Relaxed structures from a DFT study of MoSi2 (I4/mmm); C11b structure, under a constant hydrostatic tension of 2 GPa, in tension along [100]

They can include metastable forms, forms that only their symmetry keeps from distorting, and reference structures, such as a clean host or a free molecule. Many lattices were held, and may come from another functional.

The crystal (MoSi2), relaxed in r2SCAN with its tensile strain held at 1% and its other strains free, under a hydrostatic tension of 2 GPa:
{"group": "Immm", "cell": {"a": 3.206, "b": 3.245, "c": 7.828}, "sites": [["Mo", "2a", 0, 0, 0], ["Si", "4i", 0, 0, 0.3355]]}

The crystal (MoSi2), relaxed in r2SCAN with its tensile strain held at 2.5% and its other strains free, under a hydrostatic tension of 2 GPa:
{"group": "Immm", "cell": {"a": 3.195, "b": 3.293, "c": 7.814}, "sites": [["Mo", "2a", 0, 0, 0], ["Si", "4i", 0, 0, 0.3356]]}

The crystal (MoSi2), relaxed in r2SCAN with its tensile strain held at 5% and its other strains free, under a hydrostatic tension of 2 GPa:
{"group": "Immm", "cell": {"a": 3.179, "b": 3.374, "c": 7.793}, "sites": [["Mo", "2a", 0, 0, 0], ["Si", "4i", 0, 0, 0.3358]]}

The crystal (MoSi2), relaxed in r2SCAN with its tensile strain held at 7.5% and its other strains free, under a hydrostatic tension of 2 GPa:
{"group": "Immm", "cell": {"a": 3.165, "b": 3.454, "c": 7.772}, "sites": [["Mo", "2a", 0, 0, 0], ["Si", "4i", 0, 0, 0.336]]}

The crystal (MoSi2), relaxed in r2SCAN with its tensile strain held at 10% and its other strains free, under a hydrostatic tension of 2 GPa:
{"group": "Immm", "cell": {"a": 3.15, "b": 3.534, "c": 7.751}, "sites": [["Mo", "2a", 0, 0, 0], ["Si", "4i", 0, 0, 0.3363]]}

The crystal (MoSi2), relaxed in r2SCAN with its tensile strain held at 12.5% and its other strains free, under a hydrostatic tension of 2 GPa:
{"group": "Immm", "cell": {"a": 3.135, "b": 3.615, "c": 7.734}, "sites": [["Mo", "2a", 0, 0, 0], ["Si", "4i", 0, 0, 0.3366]]}

The crystal (MoSi2), relaxed in r2SCAN with its tensile strain held at 15% and its other strains free, under a hydrostatic tension of 2 GPa:
{"group": "Immm", "cell": {"a": 3.119, "b": 3.695, "c": 7.715}, "sites": [["Mo", "2a", 0, 0, 0], ["Si", "4i", 0, 0, 0.3369]]}

The crystal (MoSi2), relaxed in r2SCAN with its tensile strain held at 17.5% and its other strains free, under a hydrostatic tension of 2 GPa:
{"group": "Immm", "cell": {"a": 3.081, "b": 3.775, "c": 7.701}, "sites": [["Mo", "2a", 0, 0, 0], ["Si", "4i", 0, 0, 0.3377]]}

The crystal (MoSi2), relaxed in r2SCAN with its tensile strain held at 20% and its other strains free, under a hydrostatic tension of 2 GPa:
{"group": "Immm", "cell": {"a": 2.982, "b": 3.856, "c": 7.713}, "sites": [["Mo", "2a", 0, 0, 0], ["Si", "4i", 0, 0, 0.3396]]}

The crystal (MoSi2), relaxed in r2SCAN with its tensile strain held at 18.75% and its other strains free, under a hydrostatic tension of 2 GPa:
{"group": "Immm", "cell": {"a": 3.04, "b": 3.815, "c": 7.706}, "sites": [["Mo", "2a", 0, 0, 0], ["Si", "4i", 0, 0, 0.3386]]}

The crystal (MoSi2), relaxed in r2SCAN with its tensile strain held at 18.12% and its other strains free, under a hydrostatic tension of 2 GPa:
{"group": "Immm", "cell": {"a": 3.068, "b": 3.795, "c": 7.7}, "sites": [["Mo", "2a", 0, 0, 0], ["Si", "4i", 0, 0, 0.338]]}

The crystal (MoSi2), relaxed in r2SCAN with its tensile strain held at 16.56% and its other strains free, under a hydrostatic tension of 2 GPa:
{"group": "Immm", "cell": {"a": 3.1, "b": 3.745, "c": 7.706}, "sites": [["Mo", "2a", 0, 0, 0], ["Si", "4i", 0, 0, 0.3373]]}

The crystal (MoSi2), relaxed in PBEsol with its tensile strain held at 1% and its other strains free, under a hydrostatic tension of 2 GPa:
{"group": "Immm", "cell": {"a": 3.195, "b": 3.235, "c": 7.834}, "sites": [["Mo", "2a", 0, 0, 0], ["Si", "4i", 0, 0, 0.3353]]}

The crystal (MoSi2), relaxed in PBEsol with its tensile strain held at 2.5% and its other strains free, under a hydrostatic tension of 2 GPa:
{"group": "Immm", "cell": {"a": 3.183, "b": 3.283, "c": 7.819}, "sites": [["Mo", "2a", 0, 0, 0], ["Si", "4i", 0, 0, 0.3354]]}

The crystal (MoSi2), relaxed in PBEsol with its tensile strain held at 5% and its other strains free, under a hydrostatic tension of 2 GPa:
{"group": "Immm", "cell": {"a": 3.165, "b": 3.363, "c": 7.798}, "sites": [["Mo", "2a", 0, 0, 0], ["Si", "4i", 0, 0, 0.3355]]}

The crystal (MoSi2), relaxed in PBEsol with its tensile strain held at 7.5% and its other strains free, under a hydrostatic tension of 2 GPa:
{"group": "Immm", "cell": {"a": 3.147, "b": 3.443, "c": 7.775}, "sites": [["Mo", "2a", 0, 0, 0], ["Si", "4i", 0, 0, 0.3356]]}

The crystal (MoSi2), relaxed in PBEsol with its tensile strain held at 10% and its other strains free, under a hydrostatic tension of 2 GPa:
{"group": "Immm", "cell": {"a": 3.13, "b": 3.523, "c": 7.755}, "sites": [["Mo", "2a", 0, 0, 0], ["Si", "4i", 0, 0, 0.3359]]}

The crystal (MoSi2), relaxed in PBEsol with its tensile strain held at 12.5% and its other strains free, under a hydrostatic tension of 2 GPa:
{"group": "Immm", "cell": {"a": 3.112, "b": 3.603, "c": 7.735}, "sites": [["Mo", "2a", 0, 0, 0], ["Si", "4i", 0, 0, 0.3361]]}

The crystal (MoSi2), relaxed in PBEsol with its tensile strain held at 17.5% and its other strains free, under a hydrostatic tension of 2 GPa:
{"group": "Immm", "cell": {"a": 3.022, "b": 3.763, "c": 7.71}, "sites": [["Mo", "2a", 0, 0, 0], ["Si", "4i", 0, 0, 0.338]]}

The crystal (MoSi2), relaxed in PBEsol with its tensile strain held at 16.25% and its other strains free, under a hydrostatic tension of 2 GPa:
{"group": "Immm", "cell": {"a": 3.06, "b": 3.723, "c": 7.714}, "sites": [["Mo", "2a", 0, 0, 0], ["Si", "4i", 0, 0, 0.3372]]}

The crystal (MoSi2), relaxed in PBEsol with its tensile strain held at 15% and its other strains free, under a hydrostatic tension of 2 GPa:
{"group": "Immm", "cell": {"a": 3.085, "b": 3.683, "c": 7.719}, "sites": [["Mo", "2a", 0, 0, 0], ["Si", "4i", 0, 0, 0.3366]]}

The crystal (MoSi2), relaxed in RPBE with its tensile strain held at 1% and its other strains free, under a hydrostatic tension of 2 GPa:
{"group": "Immm", "cell": {"a": 3.234, "b": 3.274, "c": 7.913}, "sites": [["Mo", "2a", 0, 0, 0], ["Si", "4i", 0, 0, 0.3353]]}

The crystal (MoSi2), relaxed in RPBE with its tensile strain held at 2.5% and its other strains free, under a hydrostatic tension of 2 GPa:
{"group": "Immm", "cell": {"a": 3.223, "b": 3.323, "c": 7.898}, "sites": [["Mo", "2a", 0, 0, 0], ["Si", "4i", 0, 0, 0.3354]]}

The crystal (MoSi2), relaxed in RPBE with its tensile strain held at 5% and its other strains free, under a hydrostatic tension of 2 GPa:
{"group": "Immm", "cell": {"a": 3.206, "b": 3.404, "c": 7.878}, "sites": [["Mo", "2a", 0, 0, 0], ["Si", "4i", 0, 0, 0.3355]]}

The crystal (MoSi2), relaxed in RPBE with its tensile strain held at 7.5% and its other strains free, under a hydrostatic tension of 2 GPa:
{"group": "Immm", "cell": {"a": 3.19, "b": 3.485, "c": 7.856}, "sites": [["Mo", "2a", 0, 0, 0], ["Si", "4i", 0, 0, 0.3357]]}

The crystal (MoSi2), relaxed in RPBE with its tensile strain held at 10% and its other strains free, under a hydrostatic tension of 2 GPa:
{"group": "Immm", "cell": {"a": 3.174, "b": 3.566, "c": 7.836}, "sites": [["Mo", "2a", 0, 0, 0], ["Si", "4i", 0, 0, 0.336]]}

The crystal (MoSi2), relaxed in RPBE with its tensile strain held at 12.5% and its other strains free, under a hydrostatic tension of 2 GPa:
{"group": "Immm", "cell": {"a": 3.158, "b": 3.647, "c": 7.816}, "sites": [["Mo", "2a", 0, 0, 0], ["Si", "4i", 0, 0, 0.3363]]}

The crystal (MoSi2), relaxed in RPBE with its tensile strain held at 17.5% and its other strains free, under a hydrostatic tension of 2 GPa:
{"group": "Immm", "cell": {"a": 3.077, "b": 3.809, "c": 7.792}, "sites": [["Mo", "2a", 0, 0, 0], ["Si", "4i", 0, 0, 0.3381]]}

The crystal (MoSi2), relaxed in RPBE with its tensile strain held at 16.25% and its other strains free, under a hydrostatic tension of 2 GPa:
{"group": "Immm", "cell": {"a": 3.114, "b": 3.768, "c": 7.793}, "sites": [["Mo", "2a", 0, 0, 0], ["Si", "4i", 0, 0, 0.3373]]}

The crystal (MoSi2), relaxed in RPBE with its tensile strain held at 15% and its other strains free, under a hydrostatic tension of 2 GPa:
{"group": "Immm", "cell": {"a": 3.135, "b": 3.728, "c": 7.8}, "sites": [["Mo", "2a", 0, 0, 0], ["Si", "4i", 0, 0, 0.3368]]}
